Relaxed structures from a DFT study of an O vacancy near the interface of amorphous Al2O3 on amorphous SiO2

They can include metastable forms and reference structures, such as a clean host or a free molecule. Learned potentials proposed many of the starting structures, and made any amorphous part.

A reaction's end (Al52H2O147Si35, charge +2), relaxed in r2SCAN:
236
Lattice="11 0 0 0 11 0 0 0 24.3453" pbc="T T T"
Al 2.404 8.408 0.018
Al 5.368 1.032 0.112
Al 2.521 2.938 0.122
O 2.9 6.369 0.198
Si 7.135 7.447 0.226
O 1.07 1.981 0.354
Si 8.929 5.194 0.411
O 4.205 8.73 0.35
O 4.101 2.203 0.5
Al 6.044 4.854 0.578
O 2.376 10.314 0.56
Al 0.876 0.238 0.703
Al 10.547 2.849 0.812
O 9.482 1.569 1.149
O 7.692 4.374 1.162
O 6.095 6.579 1.188
Al 9.866 7.787 1.2
O 8.108 8.344 1.218
Al 3.828 10.057 1.561
O 5.141 0.222 1.726
O 9.537 6.072 1.679
O 1.883 8.021 1.685
O 2.666 3.758 1.755
Al 2.411 6.346 1.923
Al 4.207 3.004 2.146
O 5.473 4.168 2.092
O 10.945 3.583 2.386
Al 8.52 1.289 2.508
O 0.631 10.902 2.467
O 10.529 8.564 2.571
Al 7.425 9.124 2.782
Al 1.268 9.23 2.832
O 7.508 10.866 2.754
Al 5.466 6.802 2.915
Al 7.162 4.13 2.991
Al 10.345 5.175 2.993
O 1.214 5.588 2.98
O 5.83 8.488 2.986
O 7.114 2.297 3.102
O 3.068 9.923 3.145
Al 5.948 0.891 3.223
Al 1.549 3.741 3.174
O 3.716 6.476 3.187
O 4.444 2.045 3.606
Al 0.339 0.934 3.849
O 8.794 4.343 3.756
O 9.613 1.39 3.922
O 1.676 2.055 3.889
O 6.413 5.646 3.972
O 8.405 8.433 4.056
O 10.158 6.306 4.33
Al 10.208 8.037 4.288
O 2.793 4.132 4.435
O 0.977 8.6 4.49
Al 3.877 10.339 4.628
O 5.559 10.884 4.665
Al 3.034 5.825 4.762
Al 3.195 2.396 4.931
Al 9.385 2.499 5.282
O 10.876 3.41 5.366
Al 9.165 5.237 5.361
O 0.28 10.957 5.401
O 3.046 0.602 5.581
O 3.553 8.863 5.576
Al 7.9 8.289 5.746
Al 6.248 5.992 5.775
O 4.395 5.846 5.869
Al 1.868 8.402 5.942
O 8.41 3.727 6.143
O 8.076 6.46 6.109
O 6.143 7.783 6.112
O 7.962 10.109 6.098
Al 6.473 0.084 6.214
O 1.97 6.666 6.152
O 9.823 8.418 6.159
Al 9.694 10.521 6.29
Al 1.628 0.216 6.517
O 9.516 1.335 6.632
O 6.536 1.715 6.646
O 3.55 3.062 6.64
O 10.377 5.525 6.753
Al 4.738 8.55 6.812
Al 10.987 3.939 6.996
O 6.076 4.655 7.069
Al 7.103 3.218 7.165
Al 4.302 4.659 7.254
O 1.707 9.601 7.334
O 5.6 10.012 7.257
Al 9.713 6.922 7.538
O 1.297 1.524 7.65
O 1.512 4.29 7.747
Al 1.699 6.057 7.838
Al 2.572 2.86 8.131
O 10.084 10.538 8.053
Al 10.499 1.321 8.2
O 10.208 3.11 8.421
O 3.397 5.842 8.416
O 0.334 7.138 8.528
O 3.997 8.704 8.471
O 8.774 8.088 8.585
O 8.685 5.676 8.75
O 7.38 3.28 8.975
O 4.172 3.551 9.014
Al 2.501 9.47 8.961
Al 5.675 9.533 8.983
Al 8.892 9.749 9.033
O 7.303 10.291 9.334
Al 8.996 4.056 9.352
H 0.783 2.896 9.522
Al 7.719 6.954 9.458
O 6.183 7.85 9.638
O 5.069 0.035 9.736
Al 5.82 3.576 9.83
O 1.702 2.791 9.873
O 2.479 10.944 9.925
O 10.907 0.991 10.086
Al 3.684 5.23 10.148
Al 0.034 7.998 10.117
H 1.787 5.245 10.239
O 1.771 8.372 10.278
O 5.533 5.203 10.427
O 9.968 9.631 10.492
Al 6.68 0.524 10.551
Al 1.611 1.192 10.875
O 9.848 4.08 10.891
O 8.405 0.817 10.957
Si 9.862 0.194 11.103
O 5.954 2.283 11.062
O 3.866 6.813 11.063
Al 4.059 10.801 11.148
O 7.699 6.619 11.178
Al 5.767 6.911 11.234
O 10.232 7.139 11.312
Al 1.424 4.013 11.42
Si 2.823 7.96 11.569
O 3.237 4.056 11.682
O 3.659 9.266 11.79
O 5.788 10.854 11.978
O 3.08 0.964 12.082
O 7.585 3.866 12.1
O 0.934 2.352 12.174
Si 8.946 6.925 12.236
Si 9.158 4.154 12.368
O 10.461 0.374 12.588
Si 6.425 2.886 12.568
O 0.846 4.98 12.701
O 1.933 7.413 12.769
O 5.928 7.714 12.792
O 9.175 5.584 13.104
O 5.29 3.812 13.249
O 8.492 8.156 13.162
Si 10.793 1.846 13.278
O 9.637 2.938 13.284
Si 3.684 4.005 13.288
Si 6.084 0.199 13.54
O 6.868 1.636 13.491
Si 1.628 6.037 13.612
Si 3.226 1.094 13.745
Si 6.995 8.34 13.833
O 3.085 2.683 14.024
O 3.09 5.338 13.984
O 6.862 9.955 14.143
O 4.647 0.502 14.205
O 2.114 0.177 14.441
O 0.106 1.633 14.821
O 0.709 6.455 14.834
O 6.973 7.657 15.28
Si 1.051 0.58 15.618
O 0.235 10.337 16.172
Si 10.983 6.517 16.269
O 9.808 5.414 16.445
O 10.317 7.977 16.482
O 1.843 1.324 16.774
Si 6.846 7.797 16.89
O 5.384 7.226 17.262
Si 10.662 9.322 17.306
O 7.073 9.379 17.318
O 1.137 6.269 17.352
O 8.13 1.156 17.61
O 7.804 6.695 17.575
O 1.682 3.72 17.675
Si 8.843 5.481 17.766
O 8.193 3.979 17.941
O 3.168 8.245 17.899
Si 1.858 2.194 18.125
O 9.418 9.962 18.08
Si 7.932 10.563 18.102
Si 1.856 5.197 18.304
O 3.418 5.63 18.325
Si 4.2 7.061 18.312
O 0.702 8.988 18.472
Si 7.997 2.495 18.596
O 3.283 1.988 18.863
O 9.759 6.011 18.998
Si 2.211 8.966 18.976
O 0.725 1.633 19.164
O 6.509 2.276 19.231
O 2.695 10.473 19.169
O 7.255 10.753 19.574
O 1.111 5.163 19.749
O 4.719 7.274 19.849
Si 3.325 0.746 19.91
O 9.041 2.408 19.861
Si 6.324 0.956 20.175
O 4.823 0.413 20.283
Si 10.669 5.689 20.302
O 2.332 8.117 20.351
Si 0.767 1.336 20.779
O 9.708 4.677 21.111
Si 3.668 7.538 21.059
O 2.341 1.116 21.167
Si 9.601 3.099 21.231
O 10.878 0.09 21.274
O 0.003 6.806 21.384
O 0.116 2.599 21.538
O 6.646 1.381 21.675
O 3.392 6.216 21.927
O 4.288 8.661 22.044
O 9.893 8.923 22.152
O 8.657 2.759 22.495
Si 10.057 10.47 22.541
Si 0.013 7.839 22.605
O 8.607 0.136 22.772
Si 7.733 1.484 22.847
O 1.51 8.358 22.918
O 2.502 4.098 23.239
Si 3.45 5.386 23.3
Si 5.058 9.177 23.329
O 5.126 10.749 23.365
O 6.47 8.387 23.486
O 4.977 4.928 23.62
O 7.997 6.24 23.879
O 10.813 10.506 23.957
O 10.506 7.3 24.053
O 6.909 1.741 24.218
O 10.047 4.231 24.218

A reaction's end (Al52H2O147Si35, charge +2), relaxed in r2SCAN:
236
Lattice="11 0 0 0 11 0 0 0 24.3453" pbc="T T T"
Al 2.409 8.393 0.034
Al 5.372 1.038 0.119
Al 2.529 2.947 0.153
O 2.913 6.363 0.225
Si 7.129 7.439 0.229
O 1.081 1.985 0.364
Si 8.923 5.185 0.409
O 4.207 8.726 0.357
O 4.11 2.213 0.524
Al 6.04 4.848 0.593
O 2.374 10.302 0.569
Al 0.881 0.242 0.698
Al 10.554 2.849 0.818
O 9.482 1.571 1.139
O 7.688 4.369 1.168
O 6.094 6.573 1.201
Al 9.861 7.787 1.189
O 8.104 8.341 1.215
Al 3.833 10.059 1.565
O 5.141 0.232 1.736
O 9.545 6.069 1.667
O 1.892 8.013 1.702
O 2.669 3.755 1.793
Al 2.421 6.34 1.955
O 5.472 4.168 2.111
Al 4.208 2.998 2.183
O 10.956 3.583 2.39
Al 8.521 1.292 2.499
O 0.633 10.916 2.462
O 10.525 8.58 2.55
O 7.507 10.871 2.75
Al 7.419 9.13 2.77
Al 1.267 9.243 2.82
Al 5.469 6.806 2.931
Al 7.157 4.13 2.999
Al 10.351 5.178 2.987
O 1.218 5.583 3.002
O 5.822 8.495 2.974
O 7.116 2.298 3.106
O 3.063 9.944 3.145
Al 5.95 0.894 3.234
Al 1.549 3.744 3.215
O 3.723 6.472 3.23
O 4.44 2.048 3.649
O 8.792 4.356 3.739
Al 0.343 0.937 3.851
O 9.62 1.399 3.907
O 1.675 2.062 3.93
O 6.397 5.644 4
O 8.396 8.437 4.041
O 10.144 6.324 4.308
Al 10.2 8.054 4.269
O 2.805 4.133 4.485
O 0.967 8.608 4.47
Al 3.867 10.361 4.631
O 5.556 10.882 4.666
Al 3.057 5.822 4.812
Al 3.183 2.399 4.996
Al 9.383 2.515 5.258
O 10.863 3.454 5.346
Al 9.162 5.254 5.343
O 0.279 10.958 5.394
O 3.042 0.605 5.614
O 3.548 8.866 5.551
Al 7.897 8.302 5.732
Al 6.241 5.985 5.802
Al 1.863 8.417 5.914
O 4.374 5.858 5.979
O 8.403 3.745 6.113
O 8.082 6.475 6.123
O 1.965 6.684 6.142
O 6.143 7.785 6.081
O 9.818 8.437 6.136
O 7.954 10.118 6.09
Al 6.467 0.092 6.213
Al 9.685 10.548 6.277
Al 1.608 0.219 6.533
O 9.504 1.35 6.604
O 6.523 1.723 6.643
O 10.38 5.562 6.734
O 3.463 3.058 6.758
Al 4.738 8.543 6.777
Al 10.928 3.954 6.993
O 6.085 4.641 7.061
Al 7.124 3.214 7.159
O 5.584 10.01 7.238
Al 4.307 4.605 7.342
O 1.706 9.588 7.318
Al 9.679 6.947 7.507
O 1.238 1.519 7.654
O 1.421 4.326 7.795
Al 1.631 6.085 7.796
O 10.073 10.563 8.037
Al 10.477 1.359 8.219
Al 2.392 2.866 8.223
O 10.127 3.122 8.36
O 4.015 8.654 8.439
O 0.297 7.183 8.512
O 8.73 8.107 8.537
O 3.254 5.819 8.55
O 8.7 5.693 8.764
Al 2.518 9.414 8.924
O 7.434 3.277 8.961
O 4.367 3.697 9.04
Al 5.677 9.526 8.959
Al 8.877 9.762 8.992
Al 9.021 4.066 9.347
O 7.292 10.306 9.296
Al 7.731 6.969 9.46
O 5.063 0.007 9.735
O 6.198 7.869 9.656
Al 5.957 3.614 9.863
H 1.065 5.049 9.92
O 2.483 10.863 9.898
O 1.9 2.752 9.956
O 10.901 0.973 10.085
Al 3.927 5.24 10.139
Al 0.033 8.053 10.104
O 1.803 8.315 10.246
Al 6.672 0.518 10.536
O 5.714 5.259 10.485
H 0.777 5.419 10.519
O 9.952 9.615 10.458
Al 1.639 1.175 10.759
O 8.397 0.817 10.907
O 9.807 4.045 10.903
Si 9.844 0.184 11.083
O 5.998 2.292 11.065
O 3.942 6.818 11.065
Al 4.057 10.758 11.141
O 7.776 6.713 11.191
Al 5.85 6.976 11.276
O 10.321 7.145 11.332
Al 1.426 3.729 11.434
Si 2.845 7.929 11.55
O 3.209 4.225 11.598
O 3.646 9.244 11.831
O 3.111 0.953 12.03
O 5.801 10.847 11.978
O 0.918 2.184 12.209
O 7.583 3.899 12.177
Si 9.021 6.953 12.255
Si 9.169 4.147 12.391
O 10.334 0.306 12.61
Si 6.428 2.892 12.58
O 0.873 4.875 12.6
O 1.909 7.336 12.692
O 5.988 7.759 12.827
O 9.229 5.592 13.098
O 5.263 3.833 13.191
Si 3.668 4.055 13.222
O 8.566 8.175 13.2
Si 10.735 1.749 13.299
O 9.661 2.926 13.297
Si 6.083 0.207 13.54
O 6.862 1.649 13.508
Si 1.583 5.974 13.541
Si 3.222 1.109 13.68
O 3.055 2.711 13.9
Si 7.065 8.375 13.861
O 3.052 5.338 13.976
O 4.64 0.533 14.185
O 6.891 9.987 14.159
O 2.114 0.208 14.399
O 0.619 6.385 14.732
O 0.031 1.532 14.845
O 7.029 7.678 15.298
Si 1.068 0.545 15.61
Si 10.964 6.48 16.208
O 0.352 10.25 16.179
O 9.784 5.392 16.43
O 10.319 7.945 16.448
O 1.84 1.329 16.751
Si 6.865 7.811 16.904
O 1.163 6.235 17.242
O 5.392 7.26 17.255
Si 10.691 9.272 17.292
O 7.092 9.389 17.33
O 8.146 1.162 17.602
O 7.802 6.696 17.595
O 1.717 3.718 17.652
Si 8.843 5.48 17.766
O 3.175 8.264 17.916
O 8.189 3.983 17.955
O 9.454 9.972 18.026
Si 1.877 2.192 18.106
Si 7.967 10.57 18.094
Si 1.876 5.206 18.249
O 3.434 5.646 18.281
Si 4.211 7.077 18.307
O 0.685 8.9 18.49
Si 8.004 2.493 18.597
O 3.308 1.96 18.826
O 9.78 6.024 18.976
Si 2.196 8.951 18.994
O 0.745 1.668 19.163
O 6.517 2.261 19.232
O 2.63 10.475 19.189
O 7.304 10.753 19.575
O 1.136 5.205 19.697
Si 3.335 0.734 19.891
O 9.056 2.4 19.852
O 4.723 7.258 19.851
O 4.836 0.363 20.226
Si 6.334 0.932 20.163
Si 10.694 5.702 20.276
O 2.342 8.107 20.367
Si 0.794 1.347 20.774
O 9.746 4.674 21.077
Si 3.681 7.53 21.067
O 10.932 0.074 21.248
O 2.376 1.153 21.154
Si 9.606 3.102 21.221
O 0.017 6.808 21.374
O 0.108 2.578 21.557
O 6.623 1.349 21.673
O 3.403 6.215 21.947
O 4.301 8.661 22.042
O 9.912 8.933 22.134
O 8.617 2.795 22.46
Si 10.088 10.482 22.514
Si 0.021 7.84 22.596
O 8.646 0.174 22.725
Si 7.731 1.494 22.824
O 1.52 8.345 22.93
O 2.501 4.101 23.265
Si 3.455 5.384 23.319
Si 5.056 9.178 23.335
O 5.112 10.75 23.381
O 6.467 8.386 23.493
O 4.981 4.919 23.631
O 7.988 6.232 23.881
O 10.829 10.52 23.936
O 10.495 7.305 24.038
O 6.918 1.733 24.205
O 10.039 4.22 24.214

A reaction's end (Al52H2O147Si35, charge +2), relaxed in HSE06:
236
Lattice="11 0 0 0 11 0 0 0 24.3453" pbc="T T T"
Al 5.33 0.999 0.109
Al 2.39 8.301 0.071
Al 2.467 2.886 0.216
O 2.908 6.286 0.28
Si 7.101 7.394 0.272
O 1.032 1.903 0.353
Si 8.873 5.124 0.439
O 4.184 8.664 0.38
O 4.068 2.168 0.542
Al 5.972 4.81 0.599
O 2.332 10.212 0.59
Al 0.85 0.164 0.696
Al 10.508 2.775 0.794
O 9.442 1.489 1.105
O 7.613 4.327 1.186
O 6.032 6.53 1.21
Al 9.834 7.702 1.264
O 8.073 8.248 1.296
Al 3.802 10.003 1.561
O 5.099 0.179 1.725
O 9.528 5.969 1.696
O 1.882 7.924 1.74
O 2.567 3.599 1.895
Al 2.407 6.259 2.006
O 5.389 4.105 2.11
Al 4.137 2.919 2.213
Al 8.44 1.194 2.419
O 10.892 3.498 2.363
O 0.645 10.843 2.471
O 10.52 8.54 2.59
O 7.449 10.79 2.744
Al 7.4 9.05 2.843
Al 1.272 9.164 2.841
Al 5.433 6.763 2.935
Al 7.054 4.065 2.973
Al 10.386 5.099 3.017
O 1.205 5.494 3.017
O 5.796 8.438 3.032
O 7.054 2.221 3.058
Al 5.903 0.812 3.219
O 3.077 9.849 3.154
O 3.711 6.374 3.29
Al 1.426 3.672 3.37
O 4.382 1.933 3.653
O 9.559 1.317 3.845
O 8.676 4.207 3.771
Al 0.283 0.798 3.867
O 6.371 5.603 3.958
O 1.541 1.981 4.069
O 8.398 8.436 4.121
O 10.069 6.338 4.205
Al 10.207 8.056 4.334
O 1.002 8.553 4.504
O 2.827 3.994 4.55
Al 3.875 10.23 4.649
Al 9.444 2.832 4.745
O 5.545 10.858 4.702
O 10.877 3.905 4.887
Al 3.116 5.68 4.872
Al 3.124 2.216 4.981
Al 9.296 5.342 5.374
O 0.167 10.825 5.394
O 2.947 0.43 5.582
O 3.594 8.749 5.599
Al 6.312 5.927 5.755
Al 8.018 8.266 5.845
Al 1.899 8.291 5.944
O 8.11 10.165 6.036
O 4.423 5.672 6.087
O 8.072 6.372 6.129
O 2.006 6.548 6.087
Al 6.569 0.029 6.175
Al 9.583 0.157 6.214
O 8.779 3.808 6.208
O 6.188 7.724 6.154
O 9.859 8.136 6.171
O 10.089 1.869 6.273
Al 1.519 0.049 6.532
O 7.065 1.596 6.589
O 6.264 4.305 6.644
O 3.566 2.748 6.769
Al 10.668 3.628 6.759
O 10.492 5.501 6.812
Al 4.801 8.534 6.834
Al 7.46 3.146 7.128
Al 4.58 4.172 7.07
O 5.655 10.014 7.223
O 1.672 9.453 7.34
O 1.342 4.004 7.374
Al 1.238 5.769 7.488
Al 9.717 6.953 7.578
O 1.301 1.305 7.741
O 9.829 10.965 7.975
Al 2.309 2.752 8.123
O 8.688 8.246 8.425
Al 10.668 1.432 8.513
O 10.15 3.118 8.466
O 0.324 7.012 8.493
O 4.044 8.7 8.46
O 7.536 3.447 8.909
O 4.567 3.976 8.86
O 2.664 5.696 8.894
O 8.787 5.832 8.865
Al 2.481 9.356 8.971
Al 5.696 9.629 8.978
Al 8.865 9.893 9.002
O 7.264 10.477 9.262
Al 9.124 4.176 9.413
Al 7.822 7.17 9.517
H 1.936 5.59 9.557
O 5.019 0.099 9.717
O 6.243 7.991 9.687
Al 6.079 3.786 9.816
O 1.89 2.778 9.887
O 2.439 10.82 9.956
O 10.912 1.005 10.227
Al 3.963 5.275 10.16
Al 0.484 7.116 10.239
O 1.903 8.189 10.261
Al 6.647 0.665 10.5
O 5.76 5.361 10.502
H 0.995 5.506 10.463
O 9.571 9.877 10.58
Al 1.656 1.217 10.82
O 8.312 1.188 10.887
O 5.975 2.45 10.982
O 9.955 4.164 10.961
O 4.024 6.859 11.088
Al 4.036 10.791 11.129
Si 9.658 0.36 11.161
O 7.788 6.84 11.229
Al 5.894 7.069 11.293
O 10.264 7.407 11.341
Al 1.304 3.873 11.372
O 3.186 4.273 11.546
Si 2.92 7.947 11.592
O 3.669 9.286 11.872
O 5.793 10.967 11.944
O 3.105 0.999 12.025
O 7.66 3.976 12.095
O 0.91 2.283 12.208
Si 9.019 7.125 12.293
Si 9.226 4.285 12.428
Si 6.459 3.006 12.501
O 10.149 0.521 12.686
O 0.891 4.87 12.735
O 1.929 7.315 12.669
O 5.987 7.86 12.839
O 5.29 3.944 13.102
O 9.246 5.74 13.096
Si 3.686 4.107 13.161
Si 10.729 1.898 13.33
O 8.548 8.281 13.29
O 9.699 3.116 13.393
Si 6.082 0.317 13.507
O 6.841 1.768 13.452
Si 1.634 5.99 13.598
Si 3.23 1.17 13.672
O 3.107 2.772 13.87
Si 7.031 8.482 13.894
O 3.127 5.387 13.96
O 4.645 0.601 14.174
O 6.874 10.101 14.15
O 2.119 0.269 14.384
O 0.717 6.448 14.805
O 0.082 1.645 14.861
O 6.931 7.774 15.321
Si 1.074 0.598 15.594
O 0.328 10.309 16.145
Si 10.994 6.511 16.246
O 9.809 5.423 16.439
O 10.351 7.978 16.46
O 1.871 1.324 16.756
Si 6.834 7.824 16.932
O 1.147 6.239 17.319
O 5.394 7.222 17.33
Si 10.7 9.326 17.274
O 7.066 9.391 17.381
O 8.104 1.173 17.586
O 7.815 6.708 17.554
O 1.664 3.697 17.689
Si 8.841 5.488 17.756
O 8.182 3.99 17.929
O 3.162 8.203 17.945
O 9.445 10.005 17.997
Si 1.865 2.17 18.117
Si 7.954 10.585 18.095
Si 1.845 5.177 18.294
O 3.411 5.59 18.315
Si 4.191 7.018 18.35
O 0.7 8.974 18.473
Si 7.986 2.503 18.577
O 3.288 1.967 18.853
O 9.743 6.006 19.003
Si 2.201 8.941 19.001
O 0.739 1.593 19.15
O 6.511 2.284 19.241
O 2.691 10.446 19.174
O 7.312 10.781 19.581
O 1.095 5.174 19.734
O 9.046 2.39 19.821
Si 3.332 0.723 19.892
O 4.674 7.184 19.901
O 4.837 0.381 20.227
Si 6.33 0.949 20.161
Si 10.648 5.665 20.303
O 2.315 8.109 20.389
Si 0.776 1.305 20.763
O 9.69 4.632 21.087
Si 3.624 7.478 21.1
O 2.352 1.097 21.151
Si 9.591 3.056 21.203
O 10.89 0.061 21.264
O 10.975 6.739 21.429
O 0.107 2.564 21.509
O 6.6 1.337 21.682
O 3.318 6.168 21.983
O 4.287 8.575 22.083
O 9.91 8.885 22.123
O 8.639 2.693 22.453
Si 10.056 10.431 22.513
Si 10.981 7.784 22.638
O 8.597 0.085 22.729
Si 7.715 1.425 22.825
O 1.488 8.248 22.982
O 2.451 4.048 23.336
Si 3.409 5.324 23.345
Si 5.032 9.125 23.361
O 5.051 10.697 23.394
O 4.942 4.866 23.618
O 6.46 8.372 23.553
O 7.944 6.183 23.922
O 10.796 10.467 23.931
O 10.426 7.285 24.081
O 6.894 1.658 24.206
O 9.957 4.147 24.216

A reaction's end (Al52H2O147Si35, charge +2), relaxed in HSE06:
236
Lattice="11 0 0 0 11 0 0 0 24.3453" pbc="T T T"
Al 5.32 1.02 0.098
Al 2.369 8.325 0.075
Al 2.443 2.899 0.217
O 2.895 6.306 0.299
Si 7.087 7.413 0.282
O 1.001 1.923 0.365
O 4.16 8.693 0.365
O 4.048 2.18 0.535
Si 8.853 5.137 0.463
Al 5.954 4.833 0.616
O 2.306 10.24 0.593
Al 0.818 0.184 0.711
Al 10.485 2.784 0.843
O 9.451 1.484 1.217
O 7.592 4.346 1.206
O 6.012 6.555 1.219
Al 9.827 7.712 1.28
O 8.066 8.268 1.3
Al 3.784 10.032 1.55
O 5.096 0.196 1.714
O 9.505 5.983 1.719
O 1.878 7.96 1.749
O 2.55 3.612 1.893
Al 2.396 6.297 2.026
O 5.371 4.122 2.12
Al 4.121 2.937 2.204
O 10.872 3.502 2.414
Al 8.427 1.214 2.516
O 0.629 10.876 2.492
O 10.521 8.564 2.596
Al 7.389 9.065 2.847
O 7.433 10.808 2.785
Al 5.407 6.787 2.949
Al 1.267 9.194 2.855
Al 7.043 4.086 2.994
Al 10.36 5.116 3.046
O 1.177 5.52 2.997
O 5.783 8.46 3.038
O 7.029 2.241 3.08
O 3.07 9.881 3.148
Al 5.876 0.835 3.218
O 3.684 6.412 3.324
Al 1.432 3.719 3.367
O 4.356 1.948 3.64
O 8.672 4.209 3.793
Al 0.283 0.834 3.887
O 6.362 5.623 3.948
O 9.517 1.319 4
O 1.516 2.037 4.087
O 8.399 8.45 4.111
O 10.07 6.373 4.22
Al 10.209 8.089 4.346
O 1.004 8.583 4.521
O 2.817 4.045 4.551
Al 3.858 10.261 4.646
O 5.529 10.894 4.714
Al 9.472 2.905 4.813
O 10.875 4.008 4.931
Al 3.088 5.728 4.932
Al 3.115 2.256 4.979
Al 9.36 5.393 5.439
O 0.15 10.864 5.401
O 2.929 0.462 5.559
O 3.588 8.787 5.602
Al 6.318 5.935 5.742
Al 8.018 8.265 5.83
Al 1.891 8.32 5.971
O 8.12 10.153 6.036
Al 9.524 0.292 6.125
O 4.438 5.716 6.094
O 8.067 6.382 6.114
O 6.195 7.746 6.135
Al 6.593 0.033 6.151
O 2.005 6.596 6.184
O 9.845 8.148 6.179
O 10.217 1.958 6.349
O 8.809 3.858 6.264
Al 1.513 0.095 6.527
O 7.272 1.569 6.507
O 6.249 4.281 6.6
O 3.598 2.769 6.722
Al 10.751 3.744 6.814
Al 4.815 8.562 6.812
O 10.546 5.574 6.912
Al 7.459 3.155 7.109
Al 4.566 4.213 7.068
O 5.686 10.04 7.231
O 1.406 4.076 7.424
O 1.684 9.506 7.352
Al 9.715 6.989 7.607
O 1.368 1.358 7.732
Al 1.343 5.878 7.742
O 9.794 0.047 7.896
Al 2.391 2.81 8.123
Al 10.684 1.514 8.368
O 8.626 8.232 8.421
O 4.075 8.716 8.446
O 10.167 3.192 8.496
O 0.212 7.245 8.606
O 4.504 3.922 8.845
O 8.69 5.83 8.802
Al 8.876 9.899 8.824
O 7.461 3.411 8.899
Al 2.542 9.4 8.949
O 2.62 5.786 8.967
Al 5.713 9.601 8.982
O 7.314 10.379 9.307
Al 9.035 4.198 9.367
Al 7.753 7.134 9.509
O 5.103 0.092 9.735
O 6.202 7.966 9.713
Al 5.993 3.748 9.836
O 2.008 2.767 9.887
O 2.552 10.864 9.912
H 1.103 5.121 9.982
O 0.012 0.996 10.092
Al 3.852 5.351 10.11
Al 0.07 8.096 10.16
H 0.423 5.01 10.327
O 1.82 8.388 10.308
O 9.996 9.704 10.269
Al 6.72 0.59 10.54
O 5.685 5.347 10.489
Al 1.745 1.215 10.749
O 8.46 0.895 10.856
O 9.734 4.189 10.935
Si 9.887 0.22 11.019
O 6.07 2.397 11.018
O 3.965 6.898 11.096
Al 4.095 10.789 11.135
O 7.787 6.803 11.228
Al 5.838 7.036 11.304
Al 1.496 3.797 11.365
O 10.304 7.33 11.441
O 3.265 4.243 11.571
Si 2.865 7.992 11.595
O 3.675 9.304 11.876
O 3.164 1.007 12.017
O 5.841 10.912 11.97
O 0.956 2.248 12.141
O 7.579 3.998 12.274
Si 9.008 7.043 12.323
Si 9.166 4.235 12.441
O 10.376 0.343 12.544
Si 6.447 2.943 12.577
O 0.936 4.915 12.564
O 1.94 7.394 12.744
O 5.968 7.8 12.858
O 9.251 5.674 13.148
Si 10.775 1.794 13.228
O 5.258 3.823 13.205
Si 3.675 4.077 13.205
O 9.707 2.975 13.261
O 8.526 8.229 13.29
Si 6.099 0.261 13.54
O 6.898 1.687 13.476
Si 1.617 5.999 13.534
Si 3.24 1.153 13.669
O 3.035 2.747 13.885
Si 7.013 8.415 13.912
O 3.09 5.369 13.957
O 4.664 0.613 14.179
O 6.852 10.03 14.196
O 2.146 0.218 14.364
O 0.657 6.345 14.748
O 0.061 1.538 14.77
O 6.931 7.701 15.334
Si 1.073 0.542 15.552
O 0.346 10.253 16.122
Si 10.982 6.455 16.209
O 9.789 5.384 16.437
O 10.359 7.931 16.427
O 1.829 1.321 16.707
Si 6.827 7.785 16.943
Si 10.7 9.277 17.248
O 1.149 6.19 17.27
O 5.389 7.181 17.34
O 7.053 9.359 17.373
O 8.111 1.141 17.571
O 7.814 6.686 17.581
O 1.61 3.66 17.705
Si 8.837 5.461 17.762
O 8.175 3.964 17.924
O 3.137 8.134 17.932
O 9.44 9.963 17.956
Si 1.829 2.128 18.093
Si 7.953 10.553 18.076
Si 1.833 5.147 18.277
O 3.406 5.533 18.296
Si 4.178 6.964 18.346
O 0.687 8.934 18.461
Si 7.986 2.474 18.561
O 3.26 1.931 18.817
O 9.747 5.978 19.003
Si 2.194 8.905 18.977
O 0.716 1.513 19.118
O 2.71 10.407 19.098
O 6.505 2.254 19.209
O 7.312 10.755 19.564
O 1.106 5.195 19.729
Si 3.324 0.68 19.848
O 9.042 2.37 19.808
O 4.648 7.143 19.9
Si 6.325 0.925 20.136
O 4.831 0.359 20.198
Si 10.654 5.656 20.306
O 2.309 8.119 20.39
Si 0.761 1.25 20.736
O 2.336 1.022 21.109
O 9.711 4.607 21.088
Si 3.615 7.48 21.101
Si 9.607 3.03 21.185
O 10.851 0.036 21.266
O 10.961 6.732 21.438
O 0.129 2.538 21.464
O 6.6 1.334 21.65
O 3.299 6.188 22.005
O 4.298 8.586 22.062
O 9.881 8.867 22.156
O 8.667 2.658 22.442
Si 10.025 10.417 22.527
O 8.561 0.061 22.741
Si 10.967 7.773 22.653
Si 7.702 1.419 22.805
O 1.47 8.261 22.985
O 2.43 4.069 23.344
Si 3.392 5.342 23.364
Si 5.021 9.143 23.351
O 5.04 10.716 23.383
O 4.924 4.881 23.634
O 6.447 8.39 23.562
O 7.931 6.196 23.939
O 10.767 10.483 23.943
O 10.429 7.272 24.103
O 6.88 1.682 24.178
O 9.926 4.14 24.251
